Relaxed structures from a DFT study of interstitial H near the interface of amorphous Al2O3 on amorphous In3GaZn2O8

They can include metastable forms and reference structures, such as a clean host or a free molecule. Learned potentials proposed many of the starting structures, and made any amorphous part.

A periodic cell (Al52Ga10HIn30O158Zn20, net moment 1 μB), relaxed in r2SCAN:
271
Lattice="11 0 0 0 11 0 0 0 26.1985" pbc="T T T"
O 7.549 9.504 0.222
O 0.345 10.089 0.192
In 8.212 3.543 0.431
O 5.522 7.184 0.585
In 2.558 3.744 0.658
Zn 3.61 0.339 0.76
Zn 6.963 0.27 0.804
O 9.23 5.198 0.998
Ga 5.723 5.299 1.041
O 5.978 3.203 1.133
In 3.448 7.467 1.094
O 1.3 7.749 1.14
In 9.397 9.117 1.079
O 3.851 5.228 1.41
In 0.097 6.03 1.436
Zn 0.037 2.406 1.644
O 9.166 2.24 1.702
O 3.27 9.678 1.723
O 3.288 2.029 1.902
Zn 1.333 9.729 1.961
O 1.035 3.967 2.268
O 5.856 0.122 2.397
O 9.451 7.496 2.397
O 0.856 0.779 2.571
O 8.856 10.526 2.564
O 6.53 5.647 2.731
Zn 8.465 5.734 2.72
In 5.332 2.124 2.781
O 3.915 7.261 3.155
Zn 4.114 5.188 3.422
Ga 10.317 0.075 3.538
Ga 2.341 1.53 3.471
Zn 8.865 2.717 3.539
O 0.565 6.498 3.607
O 0.244 9.427 3.638
In 4.269 9.444 3.567
O 7.154 1.961 3.936
O 9.434 4.498 4.008
Ga 10.195 7.728 4.115
In 7.255 10.695 4.134
O 4.706 3.522 4.191
O 6.148 8.916 4.185
O 3.558 0.364 4.267
In 0.64 4.419 4.319
Zn 2.303 7.11 4.299
O 10.038 1.502 4.615
In 6.412 6.879 4.57
O 2.643 5.275 4.823
O 1.766 2.562 4.886
O 8.54 7.115 4.997
O 2.932 8.712 5.22
Zn 1.166 9.481 5.394
O 8.855 10.152 5.546
In 6.305 2.874 5.623
O 6.849 4.986 5.678
O 10.843 8.074 5.904
Zn 4.318 0.485 6.043
O 6.352 0.475 5.988
In 8.952 4.972 6.067
In 3.126 3.875 6.201
O 0.097 4.824 6.311
O 5.138 6.904 6.253
In 9.134 1.026 6.478
Zn 1.163 1.565 6.514
O 4.512 2.357 6.611
O 8.115 2.938 6.761
In 8.871 8.39 6.818
O 1.161 10.633 6.891
Zn 0.375 6.541 7.085
In 3.856 8.222 7.111
Zn 5.85 5.461 7.314
O 10.599 1.956 7.514
O 4.301 10.276 7.616
O 2.109 2.805 7.736
O 9.345 6.415 7.671
O 1.755 7.738 7.889
O 7.153 8.726 7.944
In 6.428 10.744 8.006
O 4.153 4.689 8.065
Ga 0.889 9.441 8.238
O 8.347 0.535 8.408
In 3.985 2.511 8.694
In 7.769 2.736 8.862
O 6.8 4.816 8.933
O 10.138 9.142 8.857
O 5.928 1.665 8.962
In 0.354 2.977 9.097
O 4.362 7.962 9.204
Zn 8.634 5.551 9.259
O 9.428 3.812 9.736
Zn 2.258 7.49 9.836
In 6.542 8.038 9.809
In 3.922 10.077 9.819
O 1.793 9.621 9.854
O 3.225 1.058 10.005
In 4.769 5.215 10.032
In 9.226 0.009 10.219
O 6.062 10.066 10.253
O 10.808 1.303 10.422
O 1.788 3.699 10.397
Ga 10.114 7.991 10.365
O 8.472 7.113 10.476
O 0.51 6.872 10.636
Zn 1.461 0.405 10.661
O 4.596 3.257 10.722
O 7.939 1.651 10.922
Zn 5.957 1.799 10.982
O 3.187 6.303 11.08
O 5.98 6.471 11.199
Ga 2.961 2.704 11.542
O 9.736 9.379 11.615
In 1.416 5.292 11.833
In 9.242 2.929 11.881
O 3.756 9.451 11.951
Zn 7.787 6.334 12.197
O 2.107 1.224 12.33
In 4.501 7.443 12.345
Zn 5.664 10.257 12.319
O 10.794 4.066 12.476
O 5.327 1.081 12.639
O 7.88 4.465 12.655
O 2.84 4.032 12.824
O 6.335 8.528 12.787
O 10.044 1.405 13.336
Ga 9.928 8.803 13.358
Ga 0.861 1.409 13.624
In 2.521 9.516 13.63
O 0.669 8.367 13.732
O 8.711 7.275 13.804
O 3.401 7.579 14.03
O 0.988 5.66 14.078
O 5.495 3.568 14.228
Al 7.201 4.031 14.209
Al 0.055 4.204 14.19
Ga 5.903 1.662 14.272
Zn 3.737 4.281 14.408
O 7.666 2.329 14.472
O 1.328 10.925 14.601
O 1.026 2.855 14.745
In 7.137 8.731 14.652
O 9.346 9.85 14.797
O 6.405 10.683 14.789
Al 0.832 7.111 14.975
In 9.17 1.08 15.222
O 9.624 4.457 15.196
O 7.206 5.495 15.305
Al 8.936 6.122 15.401
O 3.123 9.421 15.744
O 4.052 5.774 15.852
O 10.271 7.285 15.869
Al 3.67 7.665 15.854
O 5.661 7.686 15.94
O 5.263 1.557 16.09
O 3.025 3.548 16.302
O 1.966 6.948 16.276
Al 9.79 8.964 16.331
Al 1.859 10.536 16.287
Al 5.75 5.856 16.36
Al 6.225 0.13 16.491
Al 1.271 2.653 16.529
O 8.088 8.501 16.647
O 10.437 2.1 16.681
Al 2.41 5.237 16.687
O 7.946 0.442 16.866
O 2.099 1.155 16.895
O 0.294 9.758 16.942
Al 4.545 2.895 16.996
O 0.693 4.374 16.997
Al 9.838 3.745 17.108
O 5.7 4.228 17.265
O 8.956 5.42 17.368
O 5.534 9.835 17.442
Al 6.548 8.264 17.507
O 8.104 3.073 17.658
H 9.535 6.035 17.857
O 3.89 7.763 17.876
O 6.642 6.416 17.958
Al 7.253 4.57 18.077
O 2.592 10.279 18.238
Al 7.964 1.429 18.323
Al 4.085 9.424 18.341
O 4.157 2.126 18.511
O 2.538 5.351 18.452
Al 2.529 1.181 18.733
Al 0.834 9.678 18.683
O 1.427 2.649 18.764
Al 2.7 7.011 18.944
Al 1.058 4.448 19.02
O 6.473 0.767 19.07
O 10.191 3.612 19.075
O 1.317 8.053 19.171
O 10.953 5.855 19.318
O 6.822 8.564 19.258
O 10.137 9.17 19.28
O 9.312 1.028 19.388
O 0.769 0.292 19.524
Al 10.871 1.964 19.479
Al 7.199 6.85 19.72
O 7.537 4.789 19.83
Al 10.645 7.519 19.92
Al 5.067 1.627 19.969
Al 9.428 5.056 20.008
O 8.91 6.854 20.054
O 4.521 9.415 20.128
Al 9.461 10.467 20.24
Al 6.361 10.046 20.264
O 3.314 0.941 20.424
O 3.407 6.849 20.554
O 1.742 4.433 20.898
O 5.902 6.422 20.86
O 5.918 2.9 20.973
O 7.948 10.296 21.032
O 0.416 1.992 21.232
O 5.568 0.426 21.325
Al 6.085 4.682 21.346
Al 4.811 7.821 21.298
Al 0.938 0.276 21.438
O 2.035 9.874 21.511
Al 3.761 10.525 21.468
O 9.86 4.654 21.645
Al 2.908 5.565 21.642
O 0.148 7.451 21.616
O 10.388 10.49 21.717
O 6.166 8.833 21.937
Al 1.329 3.174 22.078
O 4.319 4.616 22.183
Al 6.506 1.718 22.31
Al 1.683 8.222 22.385
Al 0.118 5.803 22.557
O 3.608 8.361 22.572
Al 7.536 9.642 22.627
O 8.161 2.352 22.697
O 7.163 4.912 22.821
O 1.886 6.375 22.834
O 2.728 2.476 22.979
Al 8.808 4.169 22.999
O 3.966 10.979 23.261
O 0.999 0.482 23.396
O 0.631 4.107 23.362
O 8.954 8.957 23.44
Al 10.427 10.063 23.412
O 6.975 0.129 23.522
Al 4.108 3.447 23.507
O 5.56 2.442 23.668
O 9.757 5.936 23.736
O 0.716 8.866 23.842
Al 2.631 0.918 23.855
O 4.96 6.47 24.017
Al 6.506 5.805 24.232
Al 4.096 7.935 24.203
Al 8.573 1.6 24.273
Al 5.38 10.828 24.335
Al 9.193 7.435 24.398
O 9.824 0.373 24.559
O 9.336 3.4 24.61
O 7.501 7.164 24.824
O 5.336 9.127 24.805
Al 0.065 3.865 24.996
O 3.974 3.411 25.287
O 2.768 8.062 25.331
Al 0.527 0.625 25.366
O 2.343 0.634 25.529
O 7.442 1.819 25.632
Al 5.656 2.606 25.576
O 6.552 4.642 25.563
Al 0.977 8.437 25.612
O 5.165 0.791 25.809
O 10.22 7.809 25.768
Al 6.502 8.253 25.825
O 0.451 2.344 25.872
O 1.008 4.979 25.979

A periodic cell (Al52Ga10HIn30O158Zn20, net moment 1 μB), relaxed in r2SCAN:
271
Lattice="11 0 0 0 11 0 0 0 26.1985" pbc="T T T"
O 7.553 9.484 0.236
O 0.348 10.066 0.204
In 8.223 3.537 0.429
O 5.53 7.16 0.599
In 2.557 3.743 0.652
Zn 3.627 0.338 0.798
Zn 6.99 0.256 0.842
O 9.231 5.204 0.988
Ga 5.723 5.273 1.049
In 3.463 7.457 1.114
In 9.402 9.108 1.094
O 5.979 3.195 1.151
O 1.315 7.731 1.163
O 3.85 5.221 1.413
In 0.101 6.02 1.444
Zn 0.04 2.433 1.64
O 9.173 2.252 1.718
O 3.274 9.667 1.738
O 3.287 2.043 1.91
Zn 1.34 9.722 1.969
O 1.03 3.995 2.269
O 5.845 0.13 2.41
O 9.437 7.499 2.418
O 8.84 10.545 2.548
O 0.853 0.796 2.551
O 6.529 5.635 2.738
Zn 8.459 5.741 2.707
In 5.327 2.13 2.801
O 3.93 7.254 3.172
Zn 4.114 5.192 3.422
Ga 10.312 0.103 3.503
Ga 2.328 1.544 3.468
Zn 8.856 2.741 3.549
O 0.555 6.519 3.627
O 0.226 9.447 3.625
In 4.269 9.449 3.586
O 7.154 1.974 3.947
O 9.432 4.521 4.004
Ga 10.177 7.742 4.137
In 7.245 10.705 4.146
O 4.699 3.533 4.203
O 6.157 8.917 4.165
O 3.531 0.369 4.261
In 0.633 4.438 4.328
Zn 2.3 7.127 4.303
O 10.046 1.515 4.603
In 6.404 6.887 4.567
O 2.639 5.295 4.819
O 1.758 2.583 4.878
O 8.526 7.135 5.023
O 2.945 8.713 5.229
Zn 1.176 9.492 5.362
In 6.298 2.872 5.644
O 8.825 10.165 5.561
O 6.827 4.994 5.677
O 10.833 8.115 5.912
Zn 4.268 0.504 6.043
O 6.302 0.485 5.969
In 8.937 5.012 6.054
In 3.139 3.904 6.185
O 0.083 4.837 6.321
O 5.185 6.973 6.295
In 9.152 1.048 6.461
Zn 1.176 1.585 6.508
O 4.484 2.373 6.607
O 8.147 2.963 6.731
O 1.231 10.653 6.848
In 8.839 8.426 6.861
Zn 0.367 6.572 7.067
In 3.872 8.254 7.15
Zn 5.862 5.497 7.322
O 10.632 1.863 7.575
O 4.263 10.309 7.615
O 2.094 2.868 7.715
O 9.349 6.451 7.656
O 1.77 7.762 7.881
In 6.391 10.782 7.997
O 4.165 4.733 8.068
O 7.166 8.786 8.078
Ga 0.913 9.479 8.197
O 8.32 0.572 8.356
In 3.962 2.572 8.697
In 7.776 2.776 8.834
O 10.155 9.178 8.8
O 5.923 1.749 8.87
O 6.829 4.822 8.917
In 0.374 3.031 9.075
Zn 8.628 5.606 9.236
O 4.352 8.061 9.3
O 9.449 3.857 9.69
Zn 2.267 7.494 9.811
O 1.755 9.685 9.839
In 3.875 10.148 9.826
O 3.191 1.127 10.016
In 4.852 5.196 10.041
In 6.553 8.241 10.023
In 9.265 0.041 10.109
O 5.975 10.315 10.23
Ga 10.155 8.039 10.33
O 1.847 3.694 10.385
O 8.5 7.191 10.425
O 10.78 1.394 10.455
O 0.529 6.896 10.64
Zn 1.423 0.454 10.678
O 4.638 3.249 10.718
Zn 5.96 1.649 10.88
O 7.941 1.636 10.863
O 3.19 6.276 11.039
O 6.014 6.459 11.21
O 9.863 9.5 11.527
Ga 3.019 2.696 11.563
In 9.302 2.862 11.791
In 1.433 5.256 11.803
O 3.653 9.535 11.985
Zn 7.883 6.265 12.081
In 4.437 7.493 12.225
O 2.096 1.242 12.348
O 10.887 3.919 12.425
O 6.22 8.674 12.457
O 8.021 4.447 12.607
Zn 5.446 10.42 12.57
O 5.227 1.287 12.659
O 2.894 4.042 12.855
Ga 9.891 8.912 13.273
O 10.021 1.342 13.359
O 8.64 7.526 13.458
Ga 0.842 1.406 13.629
In 2.445 9.488 13.651
O 0.593 8.394 13.797
O 0.889 5.639 13.993
O 3.458 7.572 14.009
Al -0.001 4.158 14.137
Ga 5.852 2.025 14.187
O 5.68 3.882 14.245
Al 7.518 4.14 14.258
Zn 3.862 4.496 14.347
In 7.06 8.573 14.341
O 7.663 2.356 14.484
O 6.29 10.468 14.622
O 1.302 10.93 14.636
O 0.98 2.848 14.759
O 9.271 9.803 14.843
Al 0.73 7.047 14.926
O 9.511 4.368 15.073
In 9.129 1.062 15.232
O 7.342 5.616 15.352
O 3.102 9.395 15.736
O 10.158 7.212 15.831
Al 3.6 7.644 15.845
O 5.22 1.565 15.928
O 4.12 5.842 15.9
Al 9.023 5.838 15.93
O 5.888 7.725 15.916
O 1.913 6.871 16.194
Al 6.12 0.057 16.256
O 3.052 3.563 16.277
Al 9.89 8.943 16.269
Al 1.875 10.537 16.303
Al 5.846 5.864 16.37
Al 1.253 2.634 16.512
O 10.424 2.016 16.721
Al 2.397 5.196 16.698
O 7.797 0.389 16.776
O 2.124 1.161 16.896
Al 4.565 2.883 16.958
O 0.673 4.307 17.049
O 0.339 9.709 16.955
O 5.761 4.197 17.221
O 8.399 8.638 17.249
Al 9.796 3.545 17.389
O 5.524 9.838 17.396
O 8.913 5.135 17.545
Al 6.565 8.292 17.537
O 8.052 2.86 17.823
O 3.872 7.765 17.836
O 6.657 6.439 17.955
Al 7.286 4.43 18.116
H 8.741 8.681 18.176
O 2.607 10.271 18.235
Al 7.904 1.206 18.344
O 2.562 5.324 18.448
Al 4.107 9.417 18.357
O 4.236 2.068 18.472
Al 2.581 1.166 18.729
Al 0.854 9.641 18.708
O 1.445 2.582 18.82
Al 2.728 6.981 18.953
Al 1.118 4.383 19.086
O 6.466 0.599 19.18
O 10.206 3.496 19.185
O 1.332 8.011 19.162
O 6.787 8.538 19.303
O 10.139 9.109 19.309
O 9.322 0.889 19.367
O 0.046 5.768 19.442
Al 10.89 1.859 19.544
O 0.773 0.214 19.585
Al 7.195 6.79 19.716
O 7.495 4.768 19.863
Al 9.438 5.05 19.942
Al 10.673 7.443 19.929
Al 5.089 1.569 19.989
O 8.921 6.832 20.003
O 4.513 9.384 20.149
Al 6.36 10.011 20.333
Al 9.48 10.392 20.309
O 3.355 0.911 20.408
O 3.428 6.806 20.555
O 1.828 4.334 20.903
O 5.913 6.401 20.888
O 5.929 2.851 20.979
O 7.963 10.228 21.09
O 0.426 1.927 21.285
Al 6.111 4.647 21.344
Al 4.816 7.786 21.324
O 5.556 0.389 21.4
Al 0.942 0.218 21.509
O 2.059 9.845 21.547
Al 3.776 10.508 21.499
O 9.826 4.666 21.627
Al 2.931 5.519 21.649
O 0.137 7.451 21.636
O 10.4 10.43 21.778
O 6.152 8.813 21.981
Al 1.356 3.122 22.1
O 4.345 4.582 22.198
Al 6.509 1.687 22.334
Al 1.685 8.182 22.412
Al 0.094 5.776 22.541
O 3.603 8.301 22.593
O 8.169 2.306 22.701
Al 7.535 9.596 22.686
O 7.168 4.872 22.833
O 1.873 6.323 22.809
O 2.747 2.435 23.009
Al 8.809 4.122 22.983
O 0.615 4.07 23.342
O 3.962 10.934 23.306
O 1.016 0.442 23.446
Al 4.127 3.419 23.523
O 8.953 8.912 23.494
Al 10.422 10.01 23.472
O 6.993 0.098 23.568
O 5.573 2.412 23.69
O 9.781 5.899 23.766
Al 2.645 0.889 23.907
O 0.724 8.82 23.871
O 4.969 6.438 24.036
Al 6.515 5.77 24.24
Al 4.11 7.905 24.225
Al 8.567 1.562 24.29
Al 9.206 7.384 24.441
Al 5.389 10.803 24.368
O 9.825 0.344 24.588
O 9.329 3.373 24.608
O 7.509 7.123 24.849
O 5.351 9.097 24.822
Al 0.055 3.862 24.984
O 3.984 3.394 25.299
O 2.78 8.035 25.349
Al 0.528 0.615 25.392
O 2.344 0.632 25.58
Al 5.665 2.587 25.598
O 6.556 4.609 25.57
Al 0.99 8.406 25.639
O 7.449 1.797 25.659
O 5.169 0.775 25.831
O 10.233 7.776 25.804
Al 6.516 8.224 25.844
O 0.444 2.342 25.871
O 1.007 4.97 25.968

A periodic cell (Al52Ga10HIn30O158Zn20, charge -1), relaxed in r2SCAN:
271
Lattice="11 0 0 0 11 0 0 0 26.1985" pbc="T T T"
O 0.424 10.136 0.201
In 8.328 3.485 0.309
O 7.546 9.421 0.259
In 2.548 3.719 0.591
O 5.6 7.082 0.605
Zn 6.907 0.176 0.83
Zn 3.602 0.355 0.777
Ga 5.753 5.197 1.044
O 9.303 5.162 0.987
O 5.978 3.157 1.137
In 3.522 7.429 1.095
In 9.416 9.14 1.115
O 1.376 7.776 1.192
O 3.871 5.183 1.407
In 0.14 6.069 1.458
Zn 0.044 2.484 1.6
O 9.18 2.247 1.716
O 3.309 9.683 1.726
O 3.307 2.049 1.913
Zn 1.369 9.75 1.962
O 1.066 3.99 2.296
O 9.442 7.494 2.427
O 5.844 0.101 2.452
O 0.866 0.83 2.552
O 8.848 10.546 2.573
O 6.555 5.592 2.749
Zn 8.478 5.709 2.664
In 5.34 2.12 2.794
O 3.966 7.252 3.163
Zn 4.097 5.16 3.398
Ga 10.338 0.135 3.481
Ga 2.34 1.576 3.464
Zn 8.853 2.748 3.528
O 0.574 6.534 3.635
O 0.235 9.469 3.621
In 4.296 9.471 3.565
O 7.158 1.968 3.949
O 9.438 4.519 4.014
Ga 10.177 7.745 4.138
O 4.706 3.518 4.202
O 6.164 8.913 4.193
In 7.263 10.7 4.166
O 3.528 0.38 4.268
In 0.643 4.443 4.322
Zn 2.331 7.132 4.283
In 6.409 6.871 4.549
O 10.032 1.517 4.604
O 2.658 5.299 4.824
O 1.769 2.592 4.891
O 8.527 7.139 5.033
O 2.953 8.729 5.209
Zn 1.181 9.499 5.356
In 6.3 2.881 5.633
O 8.819 10.164 5.592
O 6.834 4.998 5.683
O 10.835 8.122 5.905
Zn 4.275 0.518 6.044
O 6.306 0.487 5.974
In 8.946 5.008 6.058
In 3.135 3.911 6.205
O 0.102 4.856 6.309
O 5.161 6.955 6.269
In 9.158 1.05 6.47
Zn 1.176 1.594 6.511
O 4.498 2.389 6.615
O 8.127 2.957 6.737
O 1.189 10.663 6.846
In 8.851 8.416 6.868
Zn 0.375 6.583 7.065
In 3.884 8.272 7.127
Zn 5.851 5.5 7.32
O 10.617 1.969 7.519
O 4.265 10.32 7.609
O 2.108 2.849 7.725
O 9.354 6.435 7.657
O 1.783 7.771 7.853
O 7.147 8.75 8.032
In 6.402 10.766 7.993
O 4.159 4.739 8.075
Ga 0.919 9.477 8.196
O 8.336 0.553 8.361
In 3.97 2.563 8.708
In 7.761 2.774 8.839
O 10.163 9.16 8.774
O 5.925 1.726 8.888
O 6.818 4.825 8.908
In 0.37 3.024 9.097
Zn 8.624 5.602 9.253
O 4.343 8.064 9.254
O 9.43 3.848 9.674
Zn 2.283 7.508 9.799
O 1.78 9.667 9.826
In 3.913 10.131 9.869
O 3.218 1.101 10.016
In 6.547 8.212 9.984
In 9.257 0.062 10.141
In 4.838 5.194 10.059
O 6.03 10.263 10.185
Ga 10.153 8.053 10.331
O 10.824 1.352 10.377
O 1.856 3.722 10.361
O 8.496 7.208 10.399
O 0.526 6.898 10.574
Zn 1.453 0.431 10.68
O 4.629 3.244 10.712
O 7.936 1.646 10.845
Zn 5.947 1.609 10.902
O 3.198 6.301 11.037
O 5.997 6.503 11.162
O 9.847 9.523 11.498
Ga 2.998 2.716 11.562
In 9.211 2.928 11.825
In 1.433 5.295 11.803
O 3.666 9.547 12.003
Zn 7.872 6.355 12.119
O 2.061 1.277 12.334
O 10.846 3.979 12.339
In 4.441 7.49 12.288
O 7.86 4.48 12.475
O 6.199 8.619 12.594
O 5.239 1.257 12.66
O 2.871 4.054 12.835
Zn 5.447 10.377 12.779
O 9.969 1.401 13.281
Ga 9.877 8.981 13.29
O 8.64 7.595 13.433
Ga 0.783 1.437 13.606
O 0.585 8.383 13.695
In 2.405 9.486 13.658
O 0.878 5.67 13.948
O 3.361 7.543 13.997
Al 10.915 4.234 14.061
Ga 5.837 2.054 14.187
O 5.626 3.897 14.191
Al 7.482 4.223 14.193
O 7.649 2.417 14.435
Zn 3.793 4.486 14.363
In 7.035 8.483 14.53
O 6.302 10.467 14.63
O 1.257 10.965 14.606
O 0.859 2.901 14.721
O 9.356 4.57 14.777
O 9.418 9.943 14.815
Al 0.699 7.082 14.904
In 9.078 1.072 15.196
O 7.198 5.739 15.237
O 2.976 9.38 15.729
Al 8.908 5.941 15.837
O 10.134 7.244 15.781
O 5.181 1.55 15.899
O 3.98 5.75 15.897
Al 3.581 7.633 15.856
O 5.534 7.681 15.904
O 1.851 6.865 16.192
Al 6.1 0.042 16.265
O 2.945 3.509 16.288
Al 5.716 5.842 16.344
Al 9.691 8.928 16.302
Al 1.735 10.516 16.308
Al 1.147 2.652 16.476
O 7.962 8.541 16.497
O 10.307 2.077 16.679
Al 2.317 5.186 16.708
O 7.769 0.415 16.789
O 1.943 1.147 16.921
Al 4.495 2.854 16.934
O 0.202 9.696 16.992
O 0.594 4.296 17.087
O 5.713 4.142 17.158
O 8.791 5.024 17.316
O 5.446 9.838 17.372
Al 9.684 3.515 17.511
Al 6.508 8.236 17.479
O 3.779 7.77 17.85
O 6.492 6.382 17.912
O 7.965 2.856 17.958
Al 7.223 4.489 18.085
O 2.538 10.261 18.234
Al 4.051 9.416 18.345
Al 7.875 1.19 18.374
O 4.167 2.017 18.436
H 8.693 7.157 18.424
O 2.465 5.324 18.465
Al 2.491 1.139 18.734
Al 0.779 9.598 18.73
O 1.402 2.591 18.904
Al 2.67 6.979 18.962
Al 1.011 4.4 19.087
O 6.431 0.578 19.198
O 1.28 7.985 19.206
O 6.816 8.609 19.228
O 10.16 3.499 19.275
O 9.305 0.891 19.402
O 10.135 9.102 19.422
O 10.896 5.768 19.487
O 0.758 0.21 19.622
Al 10.869 1.864 19.616
Al 7.471 6.934 19.628
O 7.58 4.792 19.838
Al 5.042 1.551 19.941
Al 10.573 7.44 20.038
O 4.52 9.39 20.141
Al 9.399 5.063 20.198
Al 6.374 10.011 20.309
Al 9.472 10.396 20.344
O 3.348 0.88 20.409
O 3.458 6.796 20.528
O 8.924 6.816 20.684
O 6.008 6.447 20.776
O 5.927 2.885 20.884
O 1.776 4.398 20.939
O 7.957 10.248 21.127
Al 6.174 4.723 21.235
Al 4.873 7.771 21.23
O 0.425 1.919 21.35
O 5.552 0.406 21.434
Al 0.947 0.206 21.52
Al 3.788 10.478 21.512
Al 2.98 5.522 21.631
O 2.073 9.845 21.598
O 0.291 7.38 21.68
O 9.875 4.533 21.82
O 10.399 10.443 21.823
O 6.17 8.797 21.956
Al 1.395 3.121 22.108
Al 6.432 1.766 22.223
O 4.397 4.583 22.152
Al 1.77 8.16 22.431
Al 0.271 5.744 22.617
O 3.686 8.298 22.565
O 8.129 2.108 22.725
Al 7.594 9.465 22.66
O 7.199 4.764 22.786
O 2.821 2.398 22.941
Al 8.737 3.824 22.945
O 2.049 6.329 22.886
O 3.967 10.891 23.343
O 0.812 4.079 23.404
O 1.024 0.443 23.497
Al 4.156 3.43 23.486
O 9.033 8.842 23.494
Al 10.488 9.976 23.498
O 5.595 2.389 23.664
O 7.057 10.895 23.692
Al 2.67 0.903 23.905
O 0.794 8.809 23.899
O 10.233 5.957 24.036
O 5.054 6.372 24.059
Al 8.328 1.128 24.244
Al 6.6 5.688 24.208
Al 4.142 7.814 24.188
Al 5.389 10.693 24.378
Al 9.34 7.356 24.479
O 9.816 0.275 24.616
O 9.318 3.536 24.587
O 7.619 7.033 24.826
O 5.377 8.996 24.829
Al 10.995 4.153 24.943
O 4.017 3.387 25.268
Al 0.518 0.727 25.373
O 2.838 8.009 25.353
O 2.349 0.802 25.595
Al 5.684 2.565 25.58
O 6.603 4.534 25.553
O 7.449 1.728 25.653
Al 1.05 8.442 25.662
O 5.181 0.719 25.82
O 0.393 2.477 25.844
Al 6.573 8.125 25.811
O 10.27 7.857 25.884
O 1.085 5.06 26.026
